Relaxed structures: amorphous Ge50S34Se16

A learned potential made each cell by melting and quenching, and DFT then relaxed it at 0 K.

A cell of the glass, with its volume free (Ge50S34Se16), relaxed in r2SCAN+rVV10:
100
Lattice="13.4849 0 0 0 13.4849 0 0 0 13.4849" pbc="T T T"
Ge 1.877 0.185 0.019
Ge 8.97 7.712 0.124
Ge 10.172 11.658 0.224
Ge 8.472 3.801 0.385
S 6.937 5.393 0.845
Se 11.951 4.01 1.312
S 12.24 11.984 1.303
S 2.34 9.636 1.448
S 3.984 2.847 1.532
S 9.881 0.969 1.637
Ge 2.329 4.448 1.794
S 7.794 9.101 1.774
Ge 8.104 11.596 1.764
S 0.287 6.933 1.949
Ge 0.26 2.366 1.978
S 3.87 6.387 1.984
Ge 3.892 11.442 2.093
S 10.16 6.752 2.249
S 2.04 13.148 2.239
Ge 11.949 0.492 2.392
Ge 9.849 3.139 2.384
Ge 12.296 9.827 2.573
Ge 2.292 7.841 3.062
Ge 3.138 1.634 3.216
Ge 12.201 5.704 3.279
Ge 9.143 8.345 3.443
Se 5.366 0.7 3.554
S 0.443 10.642 4.03
Ge 7.669 5.114 4.095
Se 10.468 10.072 4.26
S 3.601 11.001 4.48
S -0.001 3.187 4.624
S 8.189 1.878 4.767
S 2.564 5.106 4.874
Ge 5.616 9.159 4.888
Se 11.368 13.45 4.86
Se 7.213 11.15 4.998
Ge 5.261 12.39 5.037
Ge 9.63 3.593 5.11
Se 7.858 7.361 5.191
Ge 2.197 2.798 5.467
Se 5.798 4.246 5.485
Ge 13.199 11.977 5.587
Ge 11.771 2.336 5.796
Ge 0.408 6.095 5.802
S 1.456 13.279 6.14
Ge 4.238 6.137 6.206
S 1.637 8.046 6.515
Ge 7.004 2.393 6.752
Se 11.579 7.404 7.084
Ge 9.067 13.469 7.203
S 4.902 12.949 7.256
Se 5.129 9.137 7.433
S 8.908 9.553 7.381
S 8.913 3.592 7.628
Ge 12.467 10.91 7.685
Ge 3.417 10.986 7.837
Ge 13.471 8.641 7.875
Ge 12.92 2.518 7.998
Ge 0.717 4.713 8.004
Ge 10.075 11.326 8.088
Ge 0.752 0.447 8.193
Ge 3.202 5.251 8.401
Ge 6.952 12.635 8.373
Ge 7.062 10.106 8.563
Se 7.006 6.339 8.692
Ge 9.531 1.79 9.006
Ge 10.793 5.954 8.954
S 13.205 12.28 9.294
Se 2.531 1.003 9.602
Se 4.474 3.567 9.577
S 11.577 2.465 9.773
S 3.089 7.071 9.832
S 13.128 5.649 9.94
Ge 0.917 7.585 9.982
Ge 7.598 8.181 10.072
S 4.065 10.91 10.095
S 6.341 0.282 10.227
Ge 6.387 4.721 10.318
S 9.633 11.193 10.378
S 9.831 7.694 10.478
Ge 8.144 3.038 10.787
Ge 11.277 9.546 10.885
Ge 2.973 12.61 10.995
Ge 10.355 13.152 11.611
Ge 7.812 13.284 11.944
Se 9.78 4.386 11.972
S 6.577 8.155 12.07
S 0.717 8.406 12.105
S 1.218 11.933 12.241
Ge 5.858 5.993 12.408
S 3.937 0.324 12.639
Se 2.011 4.954 12.733
Ge 2.992 9.166 12.684
Se 6.981 2.108 12.801
Ge 13.345 6.283 13.141
S 0.369 1.739 13.182
Ge 3.599 6.726 13.195
S 10.733 9.465 13.18
Se 6.715 11.605 13.154

A cell of the glass, with its volume free (Ge50S34Se16), relaxed in r2SCAN+rVV10:
100
Lattice="13.4388 0 0 0 13.4388 0 0 0 13.4388" pbc="T T T"
S 9.15 8.232 0.03
Ge 9.031 2.488 0.094
Se 7.557 13.078 0.108
Ge 6.548 1.795 0.216
S 1.212 6.612 0.229
Se 12.303 9.727 0.152
Ge 3.381 6.513 0.433
Ge 10.381 6.263 0.724
Ge 6.341 11.223 1.146
Ge 12.46 1.245 1.174
Ge 3.081 12.971 1.269
Ge 1.964 3.294 1.608
Se 11.617 3.575 1.614
Ge 6.292 5.885 1.574
Ge 4.575 2.666 1.666
Ge 4.351 9.208 1.837
Se 10.792 12.885 2.092
S 1.949 9.397 2.166
Ge 12.34 10.944 2.246
Ge 1.294 11.586 2.337
S 4.083 6.856 2.545
S 0.81 1.44 2.882
S 5.964 3.952 3.002
Ge 4.266 0.657 3.161
S 6.076 12.664 3.31
Se 12.559 7.44 3.391
Se 9.194 9.664 3.497
S 8.755 1.999 3.569
Ge 10.391 3.616 3.672
S 9.172 5.531 3.693
Se 2.233 4.416 3.942
Ge 9.683 0.031 4.204
Ge 11.545 9.489 4.169
S 5.111 9.541 4.634
S 1.546 11.62 4.575
Ge 0.785 2.727 4.777
Ge 4.735 4.619 5.023
Ge 2.866 13.373 5.075
Ge 8.666 11.276 5.181
S 2.455 7.554 5.264
Ge 6.092 11.435 5.314
Ge 12.103 3.902 5.422
S 11.383 0.757 5.505
Ge 12.539 6.37 5.533
S 5.484 2.575 5.911
Ge 8.963 6.11 5.885
S 7.314 7.537 5.933
Ge 12.108 11.264 5.977
S 1.639 1.358 6.32
Ge 4.18 8.422 6.431
Se 10.758 7.37 6.743
Ge 0.873 7.548 6.814
Ge 4.211 12.254 6.766
S 9.933 10.898 6.967
Ge 5.647 6.483 7.168
Se 8.589 4.232 7.27
Se 8.038 0.656 7.388
Ge 10.381 1.152 7.498
Ge 10.861 3.569 7.52
Ge 0.392 9.929 7.459
Ge 2.928 10.281 7.522
S 2.954 4.117 7.806
Ge 4.665 2.729 7.971
S 6.759 10.416 8.173
Ge 4.236 0.406 8.612
S 11.595 13.273 8.833
S 1.5 6.717 8.873
S 11.98 4.69 9.101
S 5.575 7.209 9.496
Ge 13.427 2.712 9.57
Ge 8.659 10.514 9.627
Ge 8.041 13.129 9.64
S 2.297 0.256 9.759
S 5.901 3.472 9.767
Ge 3.307 5.286 9.798
Ge 5.591 9.38 9.752
Se 13.159 9.68 9.802
Se 3.341 10.302 9.93
S 8.981 7.093 10.126
S 5.728 13.306 10.304
Ge 1.693 8.324 10.584
S 8.958 1.583 10.687
Ge 10.054 4.991 10.798
Ge 10.948 0.567 10.859
Se 1.625 3.742 11.268
Ge 2.899 1.693 11.411
Ge 5.411 1.935 11.387
Ge 10.595 8.267 11.523
S 12.37 2.061 11.603
Se 6.976 9.993 11.586
Ge 7.438 7.376 11.974
Ge 13.057 11.531 11.967
S 10.806 12.125 12.011
S 11.681 6.145 12.09
S 4.127 8.403 12.962
Se 4.842 4.834 13.121
S 1.882 0.888 13.285
Ge 1.529 8.96 13.284
Se 8.422 4.819 13.36
S 4.293 11.669 13.421

A cell of the glass, with its volume free (Ge50S34Se16), relaxed in r2SCAN+rVV10:
100
Lattice="13.4254 0 0 0 13.4254 0 0 0 13.4254" pbc="T T T"
Ge 5.364 10.709 0.007
Ge 5.836 5.294 0.142
Ge 8.783 11.049 0.224
Ge 6.441 0.635 0.322
S 4.057 3.708 0.436
Ge 0.676 8.104 0.455
Ge 10.802 8.338 0.962
Ge 0.002 1.833 1.114
Se 2.16 9.883 1.2
Se 4.3 12.561 1.184
Se 9.606 3.987 1.299
S 0.204 4.021 1.357
Ge 12.257 11.915 1.419
Se 11.379 0.775 1.618
Se 7.019 9.808 1.621
S 8.317 13.023 1.674
S 10.518 10.448 2.025
Se 3.626 6.636 2.076
S 12.824 7.547 2.284
Ge 8.87 6.095 2.385
S 1.826 1.32 2.46
S 6.816 4.814 2.851
Ge 1.819 3.698 3.074
Ge 3.138 8.702 3.082
S 5.638 1.654 3.185
Ge 7.263 11.704 3.278
Ge 0.058 11.651 3.534
Ge 4.974 12.813 3.59
Ge 5.278 6.122 3.771
Ge 13.304 9.192 3.912
Ge 2.226 13.036 4.043
Ge 11.021 3.335 4.089
Ge 7.816 2.221 4.169
S 10.382 5.614 4.248
S 4.76 9.775 4.153
S 8.173 8.157 4.522
S 13.411 3.72 4.815
S 1.746 8.37 4.797
S 8.366 0.059 5.047
Ge 8.504 10.311 5.042
Ge 5.979 8.04 5.182
Se 11.993 12.451 5.234
Ge 4.509 2.415 5.254
S 11.814 8.563 5.408
Se 4.274 4.866 5.537
Ge 10.825 10.505 5.88
Se 1.551 0.401 6.326
S 10.105 3.026 6.304
Ge 9.092 5.354 6.336
S 6.64 2.627 6.355
Ge 1.864 5.791 6.617
S 5.007 12.892 6.634
Ge 0.328 2.537 6.702
Ge 7.052 0.4 6.829
S 7.357 10.613 7.001
Ge 3.671 1.283 7.458
S 10.89 6.114 7.635
Ge 5.567 8.665 7.73
S 1.802 3.763 7.917
Ge 11.556 2.627 7.995
S 3.624 6.788 8.002
Se 2.486 10.403 8.04
S 10.89 10.407 8.105
S 10.698 0.475 8.389
S 0.249 7.488 8.428
S 7.289 7.198 8.461
Ge 8.777 10.697 8.838
Ge 8.515 13.33 8.856
Ge 2.276 8.264 8.964
Ge 5.817 4.165 9.065
S 0.322 13.166 9.245
S 8.368 3.671 9.34
Ge 2.431 0.649 9.708
Ge 10.458 6.741 9.751
Ge 5.049 11.888 9.935
Ge 12.854 3.785 10.02
Ge 8.526 8.373 9.953
Ge 1.165 11.104 10.109
Ge 12.922 6.267 10.207
S 5.439 9.596 10.196
Ge 7.712 1.699 10.342
Se 5.367 1.987 10.326
Ge 11.927 0.638 10.656
Ge 1.517 2.63 11.01
Se 4.92 5.601 11.021
Ge 9.439 4.861 11.109
S 2.47 8.349 11.229
S 3.023 12.349 11.196
Se 10.994 11.953 11.499
Se 11.453 3.828 11.962
Ge 1.349 6.525 12.025
Se 6.734 12.226 11.956
Ge 2.993 4.49 12.066
Se 7.952 8.073 12.244
Ge 5.338 8.369 12.182
S 8.572 1.768 12.387
Ge 13.139 11.387 12.54
S 0.713 1.108 12.557
S 12.429 9.102 12.665
Ge 8.011 3.974 12.975

A cell of the glass, with its volume free (Ge50S34Se16), relaxed in r2SCAN+rVV10:
100
Lattice="13.455 0 0 0 13.455 0 0 0 13.455" pbc="T T T"
S 3.333 5.172 0.084
Ge 7.901 6.936 0.277
S 9.82 11.093 0.325
Se 9.183 4.728 0.414
Ge 5.565 12.663 0.397
S 0.999 2.691 0.712
Ge 2.199 9.134 1.031
Ge 4.652 10.345 1
S 12.94 8.551 1.198
Ge 11.306 12.585 1.215
Ge 2.263 4.161 1.833
Ge 12.887 10.742 1.896
Ge 12.703 2.001 2.099
S 6.449 6.298 2.073
Ge 7.525 4.087 2.229
Ge 10.654 6.018 2.187
S 9.396 8.032 2.223
Se 6.778 0.112 2.281
Ge 2.903 0.416 2.495
S 1.642 10.907 2.644
Se 3.178 7.493 2.686
S 9.496 1.789 2.764
Se 3.846 2.765 3.142
Ge 1.084 5.942 3.293
Se 5.682 10 3.296
S 0.659 0.492 3.432
Ge 9.923 13.017 3.499
Ge 7.747 7.447 3.697
S 11.634 10.635 3.762
S 9.126 5.019 3.918
S 12.488 3.621 4.007
Ge 5.86 12.322 4.046
Ge 10.32 3.119 4.314
Ge 3.808 8.844 4.639
S 3.87 13.083 4.608
S 12.58 7.563 4.884
Ge 1.8 10.481 4.998
Ge 2.544 3.108 5.214
S 2.09 5.298 5.302
Ge 12.883 9.733 5.409
Ge 0.52 1.443 5.516
Se 11.385 0.077 5.585
Se 6.293 2.221 5.709
S 5.622 5.596 5.711
S 8.602 10.28 6.147
Ge 7.165 12.029 6.133
Ge 5.653 7.762 6.266
Ge 10.05 1.901 6.435
Ge 1.626 12.652 6.402
Ge 7.55 4.502 6.61
S 9.8 6.404 6.75
Ge 12.098 6.521 6.814
Ge 7.829 0.835 7.002
Ge 4.248 2.448 6.995
S 5.316 11.385 7.283
Ge 11.678 10.703 7.445
Ge 13.024 4.134 7.464
Ge 7.641 8.804 7.632
S 2.105 8.984 7.759
Ge 3.208 0.375 8.011
Ge 3.977 7.815 8.152
S 0.341 11.788 8.206
Se 10.878 3.064 8.286
Ge 9.714 7.644 8.626
Se 12.061 8.407 8.552
Ge 4.777 4.083 8.808
Se 1.419 1.869 8.869
S 6.901 4.645 8.857
Se 3.055 5.754 8.882
S 6.999 1.091 9.055
Ge 6.465 10.493 9.054
Ge 12.806 0.33 9.162
S 13.085 5.227 9.607
Ge 2.068 10.149 9.849
Se 3.974 12.725 10.005
S 9.694 12.705 10.083
Se 4.684 9.172 10.172
Ge 7.412 12.605 10.159
S 9.671 6.228 10.482
S 4.426 2.976 10.789
S 9.007 9.401 10.891
Ge 2.04 2.73 11.195
Ge 11.475 4.512 11.155
S 12.366 10.722 11.282
Ge 1.351 5.508 11.398
Se 1.453 8.11 11.475
Ge 10.2 11.134 11.593
Ge 13.176 12.852 11.563
Ge 2.796 0.406 11.81
Se 6.308 6.096 11.78
Ge 9.921 7.765 12.237
Ge 12.577 8.063 12.361
Se 7.453 13.085 12.451
Ge 4.691 7.754 12.563
S 12.735 5.699 12.83
S 1.554 12.225 12.755
Ge 5.314 4.078 12.916
S 11.794 0.53 12.952
S 6.308 9.261 13.336
S 4.309 1.006 13.355

A cell of the glass, with its volume free (Ge50S34Se16), relaxed in r2SCAN+rVV10:
100
Lattice="13.5695 0 0 0 13.5695 0 0 0 13.5695" pbc="T T T"
S 11.244 7.689 0.133
Ge 1.057 2.023 0.196
Se 10.641 13.091 0.245
Ge 9.848 10.77 0.417
Ge 5.675 12.763 0.473
Se 1.788 13.377 0.82
Ge 9.284 3.445 0.945
Ge 4.836 1.501 0.986
Se 4.397 10.898 1.134
Ge 9.317 0.935 1.615
S 11.324 4.228 1.689
Se 1.261 6.735 1.754
Ge 6.978 4.472 1.964
Ge 6.597 8.939 2.05
S 8.365 7.237 2.203
Ge 3.816 7.313 2.236
Ge 7.471 12.92 2.176
S 4.326 5.03 2.303
S 8.308 10.783 2.262
Se 1.273 2.998 2.367
Ge 12.621 0.206 2.477
Ge 2.878 1.198 2.484
S 6.346 2.215 2.471
Ge 13.554 8.891 2.518
S 12.103 11.503 3.244
S 1.829 10.074 3.331
Ge 10.968 3.638 3.774
Se 10.472 1.238 3.858
Ge 8.716 6.672 4.303
S 0.532 0.495 4.413
Ge 3.291 4.781 4.395
Ge 6.255 12.92 4.353
Se 8.794 4.268 4.574
Ge 10.119 11.96 4.562
Ge 4.031 0.43 4.709
S 3.781 7.167 4.703
Se 5.98 10.579 4.736
Ge 0.294 11.759 4.987
Se 12.825 4.129 5.107
Ge 10.649 7.758 5.304
Ge 13.216 7.928 5.293
Ge 2.194 8.794 5.269
S 5.397 3.956 5.714
S 9.649 9.824 5.654
S 7.045 7.112 5.796
Ge 12.792 1.742 6.023
Ge 3.989 10.433 6.022
Se 7.753 0.148 6.051
S 3.015 12.506 6.083
Ge 4.538 2.053 6.556
S 11.37 12.509 6.576
S 12.966 9.73 6.896
Se 0.16 6.45 7.165
S 10.361 6.99 7.394
Ge 4.915 5.591 7.546
S 1.199 1.486 7.646
Ge 10.795 10.466 7.671
Ge 6.152 0.563 7.779
Ge 8.162 6.973 7.765
S 2.695 4.98 7.961
Ge 11.059 0.7 8.284
Ge 2.953 2.844 8.262
S 7.399 10.789 8.318
Ge 0.29 8.407 8.527
Ge 4.066 10.164 8.536
S 9.129 3.215 8.71
Ge 7.168 8.766 9.221
Ge 5.685 12.009 9.195
Ge 7.879 1.454 9.3
Ge 7.817 4.953 9.298
S 5.713 4.269 9.371
S 4.99 8.28 9.415
Se 1.906 9.96 9.542
S 9.319 13.375 9.522
S 12.533 13.07 9.686
Ge 0.292 1.223 9.759
S 13.018 3.28 9.834
Se 10.963 6.366 10.313
Ge 12.728 7.964 10.683
Ge 3.247 2.366 10.761
S 2.099 0.43 10.877
S 0.807 6.593 11.402
S 7.242 1.18 11.591
Ge 8.105 8.947 11.556
Ge 6.501 12.413 11.646
Ge 8.355 5.065 11.776
S 8.56 11.167 11.848
Ge 12.518 3.967 12.031
S 9.795 3.369 12.239
Ge 9.73 7.142 12.194
Ge 5.319 2.424 12.26
Ge 11.884 9.599 12.394
Se 2.296 3.709 12.538
Ge 4.68 9.758 12.466
S 3.698 7.663 12.842
S 12.689 1.721 12.853
Se 6.207 4.627 12.932
S 6.58 8.409 13.139
Ge 1.52 7.759 13.152
Se 0.549 9.923 13.422

A cell of the glass, with its volume free (Ge50S34Se16), relaxed in r2SCAN+rVV10:
100
Lattice="13.4607 0 0 0 13.4607 0 0 0 13.4607" pbc="T T T"
Ge 6.002 7.292 0.318
Ge 2.881 10.985 0.295
Se 13.05 0.961 0.448
S 0.832 4.55 0.714
Ge 3.037 4.603 0.873
Ge 1.949 0.845 1.196
S 10.428 3.361 1.432
S 7.021 5.63 1.392
S 5.899 9.109 1.547
Ge 2.884 8.419 1.81
S 5.204 13.049 1.755
Se 6.887 2.39 2.06
S 0.443 8.081 2.119
Se 9.725 7.975 2.191
Se 8.964 12.377 2.245
Ge 11.967 1.97 2.336
Se 1.831 11.843 2.44
Ge 7.033 0.234 3.005
Ge 8.9 3.121 3.04
Se 4.004 4.596 3.026
Ge 8.005 6.652 3.149
Ge 0.338 6.143 3.488
S 12.069 10.487 3.539
Ge 3.879 12.513 3.471
Ge 10.626 0.214 3.556
Ge 2.914 6.66 3.646
Ge 0.297 2.902 3.897
Ge 0.629 9.447 4.113
Ge 8.087 10.591 4.061
Ge 10.228 9.27 4.248
S 8.899 4.916 4.326
S 0.163 0.558 4.591
S 3.499 1.058 4.605
S 9.337 1.685 4.697
S 4.499 7.842 4.883
Se 4.941 11.247 5.061
Ge 6.601 6.825 5.256
S 12.963 7.527 5.303
Ge 11.904 12.385 5.348
Ge 6.579 13.097 5.385
S 12.413 3.913 5.553
S 5.367 3.32 5.717
Ge 10.609 7.214 5.667
Ge 3.044 4.212 5.914
S 8.412 11.976 5.922
Ge 1.819 0.538 6.072
S 7.517 8.584 6.395
Ge 5.099 1.178 6.762
Ge 1.017 6.604 6.954
Ge 6.396 4.935 7.101
Ge 4.122 7.814 7.186
Se 1.808 11.994 7.183
S 2.076 8.619 7.251
S 1.833 2.381 7.448
Ge 12.964 2.851 7.44
Ge 11.528 0.767 7.51
S 11.758 10.374 7.704
S 4.115 5.59 7.753
Ge 11.08 8.199 7.899
Se 7.472 1.672 8.228
Se 10.016 4.538 8.201
S 5.652 11.076 8.166
Ge 6.159 8.833 8.266
Ge 9.782 2.121 8.763
Ge 12.935 6.891 9.041
Ge 12.282 4.518 9.173
S 9.115 12.128 9.264
S 9.465 8.191 9.453
Ge 11.243 11.438 9.591
Ge 1.504 12.881 9.611
S 12.389 13.41 9.583
Ge 4.332 11.669 9.891
S 4.394 2.213 9.989
Ge 8.802 5.963 10.109
Se 1.011 10.455 10.069
Ge 1.84 7.084 10.31
Ge 6.51 1.796 10.404
S 1.844 4.73 10.571
Ge 6.863 9.263 10.717
Ge 4.195 4.345 11.093
Ge 9.86 2.356 11.233
Ge 11.962 7.761 11.183
Se 4.395 9.553 11.239
Ge 8.668 12.505 11.407
Ge 11.86 3.86 11.542
S 6.501 13.189 11.453
Ge 11.123 10.12 11.704
Se 7.708 3.35 11.758
S 6.926 7.152 11.774
Se 10.605 5.921 12.126
Ge 0.758 3.079 12.318
S 0.519 7.742 12.337
S 10.018 0.468 12.45
Ge 0.938 10.074 12.418
S 9.068 10.596 12.588
Se 2.59 13.115 12.566
S 3.937 3.045 13.099
S 12.496 10.889 13.288
Se 3.581 6.825 13.378
Ge 5.417 10.834 13.417
